Relaxed structures from a DFT study of RuCp2 adsorbed on bare Co(0001)

They can include metastable forms and reference structures, such as a clean host or a free molecule. Learned potentials proposed many of the starting structures, and made any amorphous part.

A slab (C10Co64H10Ru, net moment 115.4 μB), relaxed in r2SCAN+rVV10 with the first 32 atoms held:
85
Lattice="9.8533 0 0 -4.9267 8.5332 0 0 0 27" pbc="T T F"
Co 0 1.422 5
Co 2.463 1.422 5
Co 4.927 1.422 5
Co 7.39 1.422 5
Co -1.232 3.555 5
Co 1.232 3.555 5
Co 3.695 3.555 5
Co 6.158 3.555 5
Co -2.463 5.689 5
Co 0 5.689 5
Co 2.463 5.689 5
Co 4.927 5.689 5
Co -3.695 7.822 5
Co -1.232 7.822 5
Co 1.232 7.822 5
Co 3.695 7.822 5
Co 1.232 0.711 7.001
Co 3.695 0.711 7.001
Co 6.158 0.711 7.001
Co 8.622 0.711 7.001
Co 0 2.844 7.001
Co 2.463 2.844 7.001
Co 4.927 2.844 7.001
Co 7.39 2.844 7.001
Co -1.232 4.978 7.001
Co 1.232 4.978 7.001
Co 3.695 4.978 7.001
Co 6.158 4.978 7.001
Co -2.463 7.111 7.001
Co 0 7.111 7.001
Co 2.463 7.111 7.001
Co 4.927 7.111 7.001
Co -0.04 1.446 9.059
Co 2.429 1.445 9.067
Co 4.879 1.444 9.065
Co 7.349 1.447 9.059
Co -1.273 3.579 9.059
Co 1.187 3.579 9.053
Co 3.654 3.583 9.056
Co 6.12 3.578 9.051
Co -2.506 5.72 9.065
Co -0.04 5.719 9.065
Co 2.424 5.712 9.059
Co 4.883 5.711 9.057
Co -3.732 7.841 9.067
Co -1.274 7.847 9.106
Co 1.186 7.843 9.065
Co 3.653 7.85 9.053
Co 1.186 0.738 10.975
Co 6.136 0.738 10.973
Co 8.586 0.731 10.991
Co 3.661 0.753 11.032
Co -0.035 2.865 10.991
Co 2.424 2.879 10.974
Co 4.897 2.877 10.975
Co 7.355 2.865 10.993
Co -1.266 4.985 10.972
Co 1.205 4.991 10.978
Co 3.662 4.997 10.991
Co 6.117 4.988 10.975
Co -2.515 7.121 11.032
Co -0.018 7.122 11.022
Co 2.44 7.128 10.978
Co 4.878 7.128 10.975
H 1.578 0.442 13.673
C 3.823 0.568 13.735
H 4.008 1.632 13.744
C -2.194 7.047 13.743
C -2.394 8.469 13.699
H -0.306 5.83 13.843
H -2.97 6.296 13.756
C -0.779 6.8 13.799
C -0.106 8.068 13.794
H 0.962 8.221 13.833
Ru -1.381 7.938 15.556
C 2.475 0.12 17.315
H 1.58 0.722 17.27
H 4.112 1.649 17.335
H -3.248 6.561 17.327
C -2.4 7.226 17.346
C 3.816 0.612 17.35
H -0.657 5.823 17.433
C -1.027 6.835 17.401
C -0.23 8.022 17.403
H 0.847 8.062 17.437

A slab (C10Co64H10Ru, net moment 115.4 μB), relaxed in r2SCAN+rVV10 with the first 32 atoms held:
85
Lattice="9.8533 0 0 -4.9267 8.5332 0 0 0 27" pbc="T T F"
Co 0 1.422 5
Co 2.463 1.422 5
Co 4.927 1.422 5
Co 7.39 1.422 5
Co -1.232 3.555 5
Co 1.232 3.555 5
Co 3.695 3.555 5
Co 6.158 3.555 5
Co -2.463 5.689 5
Co 0 5.689 5
Co 2.463 5.689 5
Co 4.927 5.689 5
Co -3.695 7.822 5
Co -1.232 7.822 5
Co 1.232 7.822 5
Co 3.695 7.822 5
Co 1.232 0.711 7.001
Co 3.695 0.711 7.001
Co 6.158 0.711 7.001
Co 8.622 0.711 7.001
Co 0 2.844 7.001
Co 2.463 2.844 7.001
Co 4.927 2.844 7.001
Co 7.39 2.844 7.001
Co -1.232 4.978 7.001
Co 1.232 4.978 7.001
Co 3.695 4.978 7.001
Co 6.158 4.978 7.001
Co -2.463 7.111 7.001
Co 0 7.111 7.001
Co 2.463 7.111 7.001
Co 4.927 7.111 7.001
Co -0.035 1.444 9.065
Co 2.417 1.444 9.063
Co 4.887 1.446 9.059
Co 7.349 1.445 9.059
Co -1.276 3.578 9.053
Co 1.191 3.582 9.058
Co 3.657 3.577 9.051
Co 6.117 3.579 9.059
Co -2.503 5.718 9.067
Co -0.039 5.711 9.058
Co 2.419 5.711 9.057
Co 4.884 5.718 9.066
Co -3.737 7.845 9.106
Co -1.278 7.842 9.066
Co 1.19 7.849 9.053
Co 3.659 7.841 9.066
Co 3.672 0.738 10.971
Co 6.124 0.731 10.992
Co 8.577 0.738 10.974
Co 1.198 0.752 11.025
Co -0.037 2.876 10.977
Co 2.433 2.875 10.977
Co 4.892 2.864 10.992
Co 7.356 2.864 10.99
Co -1.256 4.987 10.976
Co 1.199 4.997 10.991
Co 3.652 4.986 10.975
Co 6.125 4.984 10.974
Co -2.481 7.122 11.029
Co -0.023 7.128 10.976
Co 2.416 7.129 10.975
Co 4.874 7.12 11.032
H 6.558 5.546 13.718
C -3.513 6.605 13.727
H 4.091 6.661 13.728
C 5.03 7.196 13.727
C 0.262 0.09 13.763
C 1.667 0.381 13.793
H 9.317 0.817 13.777
H 2.113 1.364 13.835
H -1.474 7.548 13.8
C -2.547 7.666 13.771
Ru -3.787 7.753 15.559
H 6.524 5.464 17.313
C -3.556 6.518 17.339
H 4.059 6.556 17.309
C 4.992 7.097 17.338
C 1.608 0.283 17.402
H 9.262 0.704 17.383
H 2.046 1.268 17.431
H -1.529 7.469 17.387
C -2.602 7.581 17.379
C -4.715 8.517 17.376

A slab (C10Co64H10Ru, net moment 115.5 μB), relaxed in r2SCAN+rVV10 with the first 32 atoms held:
85
Lattice="9.8533 0 0 -4.9267 8.5332 0 0 0 27" pbc="T T F"
Co 0 1.422 5
Co 2.463 1.422 5
Co 4.927 1.422 5
Co 7.39 1.422 5
Co -1.232 3.555 5
Co 1.232 3.555 5
Co 3.695 3.555 5
Co 6.158 3.555 5
Co -2.463 5.689 5
Co 0 5.689 5
Co 2.463 5.689 5
Co 4.927 5.689 5
Co -3.695 7.822 5
Co -1.232 7.822 5
Co 1.232 7.822 5
Co 3.695 7.822 5
Co 1.232 0.711 7.001
Co 3.695 0.711 7.001
Co 6.158 0.711 7.001
Co 8.622 0.711 7.001
Co 0 2.844 7.001
Co 2.463 2.844 7.001
Co 4.927 2.844 7.001
Co 7.39 2.844 7.001
Co -1.232 4.978 7.001
Co 1.232 4.978 7.001
Co 3.695 4.978 7.001
Co 6.158 4.978 7.001
Co -2.463 7.111 7.001
Co 0 7.111 7.001
Co 2.463 7.111 7.001
Co 4.927 7.111 7.001
Co 4.893 1.432 9.05
Co 1.191 3.589 9.047
Co 3.655 3.589 9.05
Co -2.505 5.726 9.029
Co -0.037 5.716 9.039
Co 4.88 5.716 9.043
Co -0.049 1.431 9.051
Co 2.422 1.448 9.052
Co 7.35 1.443 9.104
Co -1.284 3.567 9.054
Co 6.129 3.567 9.055
Co 2.425 5.718 9.125
Co -3.742 7.848 9.054
Co -1.264 7.848 9.055
Co 1.212 7.844 9.104
Co 3.635 7.845 9.107
Co -0.018 2.854 10.937
Co 4.877 2.856 10.935
Co -1.285 5.003 10.931
Co 6.143 5.002 10.932
Co 1.195 0.737 10.978
Co 3.663 0.739 10.978
Co 2.429 2.871 10.965
Co 7.357 2.853 11.044
Co 1.129 5.003 11.024
Co 3.728 5.004 11.032
Co -2.497 7.137 10.97
Co -0.049 7.142 10.981
Co 4.91 7.14 10.977
Co 6.106 0.717 11.067
Co 8.603 0.713 11.074
Co 2.432 7.14 11.23
H 7.37 3.577 12.723
H 1.198 5.019 12.83
H 3.643 5.032 12.847
C 1.681 6.048 12.783
C 3.149 6.054 12.79
Ru 7.329 0.414 13.431
C 7.351 2.709 13.42
H 5.157 2.496 13.813
C 1.254 7.005 13.828
C 3.553 7.022 13.837
H -0.324 2.444 13.864
C 8.501 2.236 14.122
C 6.174 2.264 14.096
H 0.227 7.089 14.157
H 4.576 7.116 14.178
C 2.397 7.269 14.649
C 6.598 1.494 15.206
C 8.032 1.479 15.223
H 2.389 7.518 15.702
H 5.948 1.006 15.918
H 8.653 0.977 15.951

A slab (C10Co64H10Ru, net moment 115.4 μB), relaxed in r2SCAN+rVV10 with the first 32 atoms held:
85
Lattice="9.8533 0 0 -4.9267 8.5332 0 0 0 27" pbc="T T F"
Co 0 1.422 5
Co 2.463 1.422 5
Co 4.927 1.422 5
Co 7.39 1.422 5
Co -1.232 3.555 5
Co 1.232 3.555 5
Co 3.695 3.555 5
Co 6.158 3.555 5
Co -2.463 5.689 5
Co 0 5.689 5
Co 2.463 5.689 5
Co 4.927 5.689 5
Co -3.695 7.822 5
Co -1.232 7.822 5
Co 1.232 7.822 5
Co 3.695 7.822 5
Co 1.232 0.711 7.001
Co 3.695 0.711 7.001
Co 6.158 0.711 7.001
Co 8.622 0.711 7.001
Co 0 2.844 7.001
Co 2.463 2.844 7.001
Co 4.927 2.844 7.001
Co 7.39 2.844 7.001
Co -1.232 4.978 7.001
Co 1.232 4.978 7.001
Co 3.695 4.978 7.001
Co 6.158 4.978 7.001
Co -2.463 7.111 7.001
Co 0 7.111 7.001
Co 2.463 7.111 7.001
Co 4.927 7.111 7.001
Co -0.043 1.446 9.054
Co 2.427 1.447 9.083
Co 4.882 1.45 9.09
Co 7.35 1.445 9.056
Co -1.272 3.582 9.055
Co 1.197 3.576 9.062
Co 3.657 3.575 9.085
Co 6.112 3.576 9.064
Co -2.501 5.712 9.053
Co -0.042 5.712 9.057
Co 2.422 5.714 9.055
Co 4.886 5.715 9.055
Co -3.737 7.845 9.054
Co 1.191 7.846 9.056
Co 3.654 7.847 9.063
Co -1.272 7.853 9.064
Co 1.18 0.721 10.974
Co 3.659 0.717 11.027
Co 6.14 0.721 10.98
Co 8.589 0.73 10.988
Co -0.042 2.867 10.978
Co 2.417 2.871 11.02
Co 4.908 2.875 11.033
Co 7.37 2.868 10.974
Co -1.267 4.999 10.994
Co 1.19 5.005 10.978
Co 3.66 5.018 10.977
Co 6.133 5.008 10.974
Co -2.5 7.122 10.978
Co -0.032 7.12 10.978
Co 2.43 7.131 10.987
Co 4.892 7.132 10.989
H 5.57 0.761 13.687
C 4.721 1.43 13.702
C 4.779 2.867 13.702
H 5.677 3.466 13.698
H 2.966 0.028 13.794
C 3.34 1.041 13.762
C 2.543 2.236 13.79
H 1.465 2.278 13.839
C 3.43 3.363 13.75
H 3.139 4.403 13.767
Ru 3.835 2.191 15.544
H 5.699 0.764 17.281
C 4.857 1.438 17.315
C 4.922 2.865 17.308
H 5.823 3.458 17.266
H 3.1 0.05 17.387
C 3.48 1.06 17.371
H 1.619 2.302 17.441
C 2.696 2.253 17.399
C 3.587 3.369 17.36
H 3.302 4.409 17.367

A slab (C10Co64H10Ru, net moment 115.6 μB), relaxed in r2SCAN+rVV10 with the first 32 atoms held:
85
Lattice="9.8533 0 0 -4.9267 8.5332 0 0 0 27" pbc="T T F"
Co 0 1.422 5
Co 2.463 1.422 5
Co 4.927 1.422 5
Co 7.39 1.422 5
Co -1.232 3.555 5
Co 1.232 3.555 5
Co 3.695 3.555 5
Co 6.158 3.555 5
Co -2.463 5.689 5
Co 0 5.689 5
Co 2.463 5.689 5
Co 4.927 5.689 5
Co -3.695 7.822 5
Co -1.232 7.822 5
Co 1.232 7.822 5
Co 3.695 7.822 5
Co 1.232 0.711 7.001
Co 3.695 0.711 7.001
Co 6.158 0.711 7.001
Co 8.622 0.711 7.001
Co 0 2.844 7.001
Co 2.463 2.844 7.001
Co 4.927 2.844 7.001
Co 7.39 2.844 7.001
Co -1.232 4.978 7.001
Co 1.232 4.978 7.001
Co 3.695 4.978 7.001
Co 6.158 4.978 7.001
Co -2.463 7.111 7.001
Co 0 7.111 7.001
Co 2.463 7.111 7.001
Co 4.927 7.111 7.001
Co 4.902 1.44 9.045
Co 1.197 3.581 9.04
Co 3.673 3.575 9.045
Co -0.036 5.71 9.045
Co 2.43 5.713 9.046
Co 1.202 7.847 9.049
Co -0.027 1.433 9.058
Co 2.413 1.439 9.051
Co 7.355 1.455 9.064
Co -1.278 3.573 9.067
Co 6.141 3.586 9.086
Co -2.506 5.734 9.1
Co 4.904 5.718 9.087
Co -3.721 7.848 9.124
Co -1.28 7.834 9.062
Co 3.686 7.834 9.067
Co 3.69 0.736 10.926
Co -0.024 2.879 10.94
Co 6.124 0.691 11.013
Co 8.571 0.728 10.97
Co 4.873 2.844 10.978
Co 2.44 2.873 10.953
Co -1.229 5.009 10.962
Co 1.205 4.991 10.972
Co 3.654 5.003 10.963
Co -0.027 7.133 10.957
Co 2.441 7.116 10.962
Co 1.195 0.777 11.059
Co 7.342 2.852 11.133
Co 6.158 4.98 11.06
Co -2.487 7.137 11.145
Co 4.904 7.1 11.089
H 7.374 1.338 12.047
H 1.151 1.027 12.694
C 6.541 3.874 12.759
C -3.685 8.353 12.816
H 4.351 3.746 13.325
H 4.004 7.888 13.332
H -1.146 4.215 13.352
H -1.494 8.2 13.39
C 5.375 3.917 13.636
C -2.187 4.175 13.648
C 5.048 7.778 13.599
C -2.519 7.948 13.631
Ru 6.34 5.893 13.659
C 5.488 7.422 14.903
C -2.941 7.53 14.924
C 5.775 4.222 14.962
C 7.192 4.376 14.972
H 4.852 7.156 15.734
H 5.117 4.331 15.812
H -2.052 4.614 15.832
H -2.296 7.357 15.772

A slab (C10Co64H10Ru, net moment 115.5 μB), relaxed in r2SCAN+rVV10 with the first 32 atoms held:
85
Lattice="9.8533 0 0 -4.9267 8.5332 0 0 0 27" pbc="T T F"
Co 0 1.422 5
Co 2.463 1.422 5
Co 4.927 1.422 5
Co 7.39 1.422 5
Co -1.232 3.555 5
Co 1.232 3.555 5
Co 3.695 3.555 5
Co 6.158 3.555 5
Co -2.463 5.689 5
Co 0 5.689 5
Co 2.463 5.689 5
Co 4.927 5.689 5
Co -3.695 7.822 5
Co -1.232 7.822 5
Co 1.232 7.822 5
Co 3.695 7.822 5
Co 1.232 0.711 7.001
Co 3.695 0.711 7.001
Co 6.158 0.711 7.001
Co 8.622 0.711 7.001
Co 0 2.844 7.001
Co 2.463 2.844 7.001
Co 4.927 2.844 7.001
Co 7.39 2.844 7.001
Co -1.232 4.978 7.001
Co 1.232 4.978 7.001
Co 3.695 4.978 7.001
Co 6.158 4.978 7.001
Co -2.463 7.111 7.001
Co 0 7.111 7.001
Co 2.463 7.111 7.001
Co 4.927 7.111 7.001
Co 4.885 1.444 9.05
Co 2.426 5.71 9.044
Co 1.19 7.844 9.049
Co -0.025 1.434 9.079
Co 2.409 1.437 9.078
Co 7.354 1.446 9.05
Co -1.267 3.576 9.055
Co 1.194 3.578 9.053
Co 3.657 3.575 9.052
Co 6.12 3.582 9.061
Co -2.505 5.721 9.072
Co -0.039 5.705 9.053
Co 4.897 5.718 9.075
Co -1.281 7.833 9.071
Co 3.671 7.838 9.063
Co -3.725 7.855 9.117
Co 3.686 0.74 10.953
Co 6.122 0.722 10.982
Co 8.562 0.744 10.964
Co -0.034 2.867 10.968
Co 2.438 2.868 10.973
Co 4.892 2.867 10.981
Co 7.357 2.852 10.978
Co -1.254 4.992 11.001
Co 1.2 5.005 10.96
Co 3.665 5 10.97
Co 6.121 4.958 11.017
Co -0.021 7.131 10.965
Co 2.43 7.125 10.959
Co 4.881 7.122 11.042
Co -2.492 7.122 11.106
Co 1.194 0.76 11.152
H -2.471 5.601 12.03
C -3.679 8.071 12.729
H -0.305 3.494 13.29
H 3.996 7.759 13.298
H -1.502 8.241 13.359
H 2.381 3.596 13.587
C 5.036 7.774 13.6
C -2.527 8.034 13.635
C 0.259 3.11 14.133
C 1.68 3.173 14.295
Ru 1.061 1.046 14.366
C 5.488 7.527 14.924
C -2.951 7.688 14.947
C -0.298 2.503 15.291
H 8.507 2.314 15.463
C 2 2.612 15.562
H 4.86 7.289 15.77
H -2.312 7.591 15.812
H 2.99 2.513 15.98
C 0.778 2.192 16.178
H 0.686 1.719 17.144

A slab (C10Co64H10Ru, net moment 115.5 μB), relaxed in r2SCAN+rVV10 with the first 32 atoms held:
85
Lattice="9.8533 0 0 -4.9267 8.5332 0 0 0 27" pbc="T T F"
Co 0 1.422 5
Co 2.463 1.422 5
Co 4.927 1.422 5
Co 7.39 1.422 5
Co -1.232 3.555 5
Co 1.232 3.555 5
Co 3.695 3.555 5
Co 6.158 3.555 5
Co -2.463 5.689 5
Co 0 5.689 5
Co 2.463 5.689 5
Co 4.927 5.689 5
Co -3.695 7.822 5
Co -1.232 7.822 5
Co 1.232 7.822 5
Co 3.695 7.822 5
Co 1.232 0.711 7.001
Co 3.695 0.711 7.001
Co 6.158 0.711 7.001
Co 8.622 0.711 7.001
Co 0 2.844 7.001
Co 2.463 2.844 7.001
Co 4.927 2.844 7.001
Co 7.39 2.844 7.001
Co -1.232 4.978 7.001
Co 1.232 4.978 7.001
Co 3.695 4.978 7.001
Co 6.158 4.978 7.001
Co -2.463 7.111 7.001
Co 0 7.111 7.001
Co 2.463 7.111 7.001
Co 4.927 7.111 7.001
Co -1.269 3.578 9.049
Co 1.193 3.577 9.05
Co 3.656 3.579 9.043
Co 6.12 3.581 9.044
Co -3.733 7.843 9.048
Co -0.032 1.442 9.059
Co 2.437 1.432 9.092
Co 4.877 1.431 9.099
Co 7.342 1.435 9.06
Co -2.498 5.716 9.052
Co -0.038 5.729 9.066
Co 2.422 5.71 9.051
Co 4.889 5.714 9.065
Co 1.195 7.843 9.07
Co 3.66 7.843 9.059
Co -1.267 7.859 9.111
Co 1.191 0.734 11.013
Co 6.139 0.711 11.027
Co 8.576 0.741 10.969
Co -0.035 2.863 10.975
Co 2.425 2.864 10.968
Co 4.88 2.903 10.961
Co 7.362 2.869 10.96
Co -1.266 4.999 10.963
Co 1.193 4.997 10.971
Co 3.66 5.002 10.975
Co 6.128 4.982 10.982
Co -2.526 7.109 10.999
Co -0.022 7.133 11.035
Co 2.465 7.108 10.967
Co 4.882 7.127 11.021
Co 3.667 0.752 11.195
H -3.741 7.816 12.021
C 4.821 0.099 12.675
H 6.084 1.914 13.243
H -1.172 6.728 13.322
C 5.653 0.965 13.532
H 0.887 1.347 13.472
C -0.502 7.539 13.575
H 2.502 3.493 13.71
C 1.566 1.54 14.293
Ru 3.682 0.868 14.422
C 2.416 2.683 14.422
C 5.775 0.391 14.827
C 0.091 7.721 14.854
C 1.737 0.72 15.44
H -3.691 8.317 15.629
H 6.325 0.817 15.653
C 3.109 2.574 15.662
H -0.038 7.068 15.704
H 3.825 3.28 16.053
C 2.695 1.356 16.289
H 3.046 0.983 17.239

A slab (C10Co64H10Ru, net moment 103.7 μB), relaxed in rev-vdW-DF2 with the first 32 atoms held:
85
Lattice="9.8918 0 0 -4.9459 8.5665 0 0 0 27.1053" pbc="T T F"
Co 0 1.428 5.019
Co 2.473 1.428 5.019
Co 4.946 1.428 5.019
Co 7.419 1.428 5.019
Co -1.237 3.569 5.019
Co 1.237 3.569 5.019
Co 3.709 3.569 5.019
Co 6.182 3.569 5.019
Co -2.473 5.711 5.019
Co 0 5.711 5.019
Co 2.473 5.711 5.019
Co 4.946 5.711 5.019
Co -3.709 7.853 5.019
Co -1.237 7.853 5.019
Co 1.237 7.853 5.019
Co 3.709 7.853 5.019
Co 1.237 0.714 7.028
Co 3.709 0.714 7.028
Co 6.182 0.714 7.028
Co 8.656 0.714 7.028
Co 0 2.855 7.028
Co 2.473 2.855 7.028
Co 4.946 2.855 7.028
Co 7.419 2.855 7.028
Co -1.237 4.997 7.028
Co 1.237 4.997 7.028
Co 3.709 4.997 7.028
Co 6.182 4.997 7.028
Co -2.473 7.139 7.028
Co 0 7.139 7.028
Co 2.473 7.139 7.028
Co 4.946 7.139 7.028
Co 0.01 1.421 9.065
Co 2.487 1.424 9.081
Co 4.953 1.423 9.079
Co 7.431 1.421 9.064
Co -1.226 3.565 9.066
Co 1.252 3.56 9.074
Co 3.719 3.558 9.081
Co 6.188 3.56 9.072
Co -2.461 5.703 9.066
Co 0.009 5.703 9.066
Co 2.483 5.705 9.066
Co 4.956 5.705 9.065
Co -3.7 7.845 9.064
Co 1.247 7.844 9.064
Co 3.719 7.846 9.067
Co -1.226 7.851 9.071
Co 1.23 0.7 10.998
Co 3.717 0.695 11.033
Co 6.204 0.7 10.998
Co 8.662 0.708 11.016
Co -0.006 2.852 11.005
Co 2.466 2.859 11.04
Co 4.966 2.857 11.032
Co 7.436 2.852 11.006
Co -1.229 4.992 11.017
Co 1.236 5.002 11.006
Co 3.717 5.008 11.001
Co 6.196 5 11.006
Co -2.47 7.123 11.005
Co 0.011 7.124 11.005
Co 2.481 7.135 11.016
Co 4.952 7.134 11.014
H 4.829 0.152 13.839
H 2.12 0.417 13.776
C 4.277 1.089 13.812
C 2.844 1.23 13.779
C 4.855 2.411 13.822
C 2.534 2.639 13.765
H 1.536 3.074 13.768
C 3.778 3.367 13.793
H 3.883 4.451 13.797
H 5.917 2.644 13.858
Ru 3.614 2.151 15.605
H 4.724 0.151 17.442
H 2.028 0.433 17.378
C 4.18 1.092 17.43
C 2.755 1.241 17.396
C 4.763 2.402 17.447
C 2.456 2.643 17.392
H 1.463 3.084 17.369
C 3.697 3.361 17.423
H 3.809 4.442 17.432
H 5.825 2.627 17.475

A slab (C10Co64H10Ru, net moment 105.9 μB), relaxed in vdW-DF2 with the first 32 atoms held:
85
Lattice="10.2031 0 0 -5.1016 8.8362 0 0 0 27.9585" pbc="T T F"
Co 0 1.472 5.178
Co 2.55 1.472 5.178
Co 5.102 1.472 5.178
Co 7.652 1.472 5.178
Co -1.276 3.681 5.178
Co 1.276 3.681 5.178
Co 3.826 3.681 5.178
Co 6.377 3.681 5.178
Co -2.55 5.891 5.178
Co 0 5.891 5.178
Co 2.55 5.891 5.178
Co 5.102 5.891 5.178
Co -3.826 8.1 5.178
Co -1.276 8.1 5.178
Co 1.276 8.1 5.178
Co 3.826 8.1 5.178
Co 1.276 0.736 7.249
Co 3.826 0.736 7.249
Co 6.377 0.736 7.249
Co 8.928 0.736 7.249
Co 0 2.945 7.249
Co 2.55 2.945 7.249
Co 5.102 2.945 7.249
Co 7.652 2.945 7.249
Co -1.276 5.155 7.249
Co 1.276 5.155 7.249
Co 3.826 5.155 7.249
Co 6.377 5.155 7.249
Co -2.55 7.363 7.249
Co 0 7.363 7.249
Co 2.55 7.363 7.249
Co 5.102 7.363 7.249
Co 0.012 1.466 9.359
Co 2.564 1.466 9.36
Co 5.114 1.466 9.36
Co 7.666 1.465 9.358
Co -1.262 3.675 9.36
Co 1.288 3.675 9.36
Co 3.839 3.674 9.359
Co 6.389 3.674 9.358
Co -2.537 5.883 9.359
Co 0.012 5.883 9.36
Co 2.563 5.884 9.359
Co 5.114 5.884 9.358
Co -3.814 8.092 9.358
Co -1.262 8.093 9.359
Co 1.289 8.092 9.358
Co 3.839 8.092 9.36
Co 1.279 0.729 11.357
Co 3.834 0.724 11.36
Co 6.39 0.73 11.356
Co 8.937 0.731 11.363
Co 0.005 2.941 11.36
Co 2.554 2.944 11.359
Co 5.116 2.945 11.358
Co 7.666 2.942 11.358
Co -1.267 5.15 11.364
Co 1.282 5.152 11.36
Co 3.834 5.155 11.355
Co 6.388 5.153 11.358
Co -2.544 7.355 11.359
Co 0.01 7.354 11.359
Co 2.56 7.359 11.363
Co 5.11 7.359 11.363
H 6.088 1.33 14.717
C 5.085 1.726 14.746
H 5.415 3.951 14.732
H -1.299 8.716 14.74
C 3.871 0.956 14.757
H 1.719 1.605 14.768
C 2.764 1.872 14.774
C 4.728 3.119 14.753
C 3.292 3.209 14.771
H 2.714 4.12 14.765
Ru 3.972 2.171 16.652
C 3.917 0.95 18.542
H 6.133 1.317 18.525
C 5.132 1.716 18.527
C 4.777 3.108 18.534
H 5.466 3.937 18.538
H 1.769 1.602 18.584
C 2.813 1.867 18.558
C 3.345 3.201 18.553
H 2.769 4.112 18.575
H -1.254 8.71 18.553

A slab (C10Co64H10Ru, net moment 103.6 μB), relaxed in rev-vdW-DF2 with the first 32 atoms held:
85
Lattice="9.8918 0 0 -4.9459 8.5665 0 0 0 27.1053" pbc="T T F"
Co 0 1.428 5.019
Co 2.473 1.428 5.019
Co 4.946 1.428 5.019
Co 7.419 1.428 5.019
Co -1.237 3.569 5.019
Co 1.237 3.569 5.019
Co 3.709 3.569 5.019
Co 6.182 3.569 5.019
Co -2.473 5.711 5.019
Co 0 5.711 5.019
Co 2.473 5.711 5.019
Co 4.946 5.711 5.019
Co -3.709 7.853 5.019
Co -1.237 7.853 5.019
Co 1.237 7.853 5.019
Co 3.709 7.853 5.019
Co 1.237 0.714 7.028
Co 3.709 0.714 7.028
Co 6.182 0.714 7.028
Co 8.656 0.714 7.028
Co 0 2.855 7.028
Co 2.473 2.855 7.028
Co 4.946 2.855 7.028
Co 7.419 2.855 7.028
Co -1.237 4.997 7.028
Co 1.237 4.997 7.028
Co 3.709 4.997 7.028
Co 6.182 4.997 7.028
Co -2.473 7.139 7.028
Co 0 7.139 7.028
Co 2.473 7.139 7.028
Co 4.946 7.139 7.028
Co 0.016 1.422 9.086
Co 2.465 1.418 9.085
Co 4.955 1.426 9.059
Co 7.43 1.425 9.066
Co -1.222 3.562 9.064
Co 1.244 3.561 9.067
Co 3.715 3.562 9.064
Co 6.189 3.57 9.061
Co -2.469 5.718 9.07
Co 0.01 5.706 9.053
Co 2.483 5.707 9.059
Co 4.955 5.704 9.061
Co -1.237 7.842 9.07
Co 1.243 7.85 9.06
Co -3.69 7.868 9.108
Co 3.716 7.854 9.062
Co 3.746 0.716 10.973
Co 6.194 0.711 11.008
Co 8.647 0.707 11.014
Co 0.009 2.846 11.019
Co 7.415 2.847 10.992
Co 2.489 2.865 11.012
Co 4.956 2.863 11.003
Co -1.234 5.01 10.999
Co 1.243 5.005 10.985
Co 3.713 4.992 11.002
Co 6.18 4.979 11.029
Co 0.023 7.133 10.996
Co 2.47 7.132 11.005
Co 4.918 7.12 10.982
Co -2.469 7.152 11.123
Co 1.242 0.723 11.166
H -2.446 5.655 12.034
C -3.074 8.255 12.767
H -0.466 3.586 12.931
H 3.8 0.766 13.343
H 4.904 7.176 13.375
C 2.899 0.232 13.66
C -4.061 7.671 13.678
C -0.118 3.116 13.863
H 1.892 4.072 14.159
Ru 1.03 1.217 14.254
H 8.015 1.837 14.42
C 1.107 3.419 14.535
C -0.895 2.232 14.673
C -3.603 7.771 15.023
C -2.353 8.471 15.012
C 1.078 2.741 15.794
H 3.196 0.15 15.883
C -0.158 2.007 15.879
H -4.116 7.392 15.905
H 1.853 2.774 16.556
H -0.477 1.391 16.717

A slab (C10Co64H10Ru, net moment 106 μB), relaxed in vdW-DF2 with the first 32 atoms held:
85
Lattice="10.2031 0 0 -5.1016 8.8362 0 0 0 27.9585" pbc="T T F"
Co 0 1.472 5.178
Co 2.55 1.472 5.178
Co 5.102 1.472 5.178
Co 7.652 1.472 5.178
Co -1.276 3.681 5.178
Co 1.276 3.681 5.178
Co 3.826 3.681 5.178
Co 6.377 3.681 5.178
Co -2.55 5.891 5.178
Co 0 5.891 5.178
Co 2.55 5.891 5.178
Co 5.102 5.891 5.178
Co -3.826 8.1 5.178
Co -1.276 8.1 5.178
Co 1.276 8.1 5.178
Co 3.826 8.1 5.178
Co 1.276 0.736 7.249
Co 3.826 0.736 7.249
Co 6.377 0.736 7.249
Co 8.928 0.736 7.249
Co 0 2.945 7.249
Co 2.55 2.945 7.249
Co 5.102 2.945 7.249
Co 7.652 2.945 7.249
Co -1.276 5.155 7.249
Co 1.276 5.155 7.249
Co 3.826 5.155 7.249
Co 6.377 5.155 7.249
Co -2.55 7.363 7.249
Co 0 7.363 7.249
Co 2.55 7.363 7.249
Co 5.102 7.363 7.249
Co 5.116 1.472 9.341
Co 1.291 3.677 9.345
Co 3.838 3.672 9.349
Co 2.564 5.887 9.347
Co 1.283 8.096 9.348
Co 3.836 8.1 9.343
Co 0.024 1.462 9.371
Co 2.538 1.457 9.376
Co 7.669 1.473 9.352
Co -1.26 3.679 9.354
Co 6.39 3.684 9.357
Co -2.541 5.904 9.371
Co 0.011 5.883 9.352
Co 5.117 5.88 9.351
Co -3.803 8.118 9.408
Co -1.275 8.083 9.365
Co 3.879 0.748 11.306
Co 8.927 0.736 11.348
Co 0.014 2.938 11.333
Co 2.566 2.95 11.344
Co 7.667 2.926 11.349
Co 5.117 2.953 11.348
Co 3.833 5.143 11.344
Co 1.281 5.152 11.336
Co 5.061 7.339 11.317
Co 0.03 7.361 11.342
Co 2.549 7.355 11.345
Co 6.393 0.734 11.351
Co 6.379 5.131 11.386
Co -1.263 5.157 11.376
Co -2.55 7.386 11.493
Co 1.294 0.731 11.582
H -2.525 5.823 12.386
C -3.362 8.633 13.316
H -0.016 3.74 13.788
H 3.767 0.624 13.918
H 4.902 7.593 13.878
C 2.861 0.11 14.206
C -4.332 7.963 14.185
C 0.145 3.262 14.741
Ru 1.069 1.177 15.051
H 8.424 2.16 15.072
H 2.203 3.956 15.296
C -0.797 2.427 15.427
C 1.323 3.383 15.546
C -3.796 7.824 15.502
C -2.498 8.435 15.516
H 5.924 7.343 16.338
H -1.834 8.496 16.364
C -0.205 2.042 16.676
C 1.106 2.632 16.75
H -0.666 1.429 17.435
H 1.797 2.539 17.572
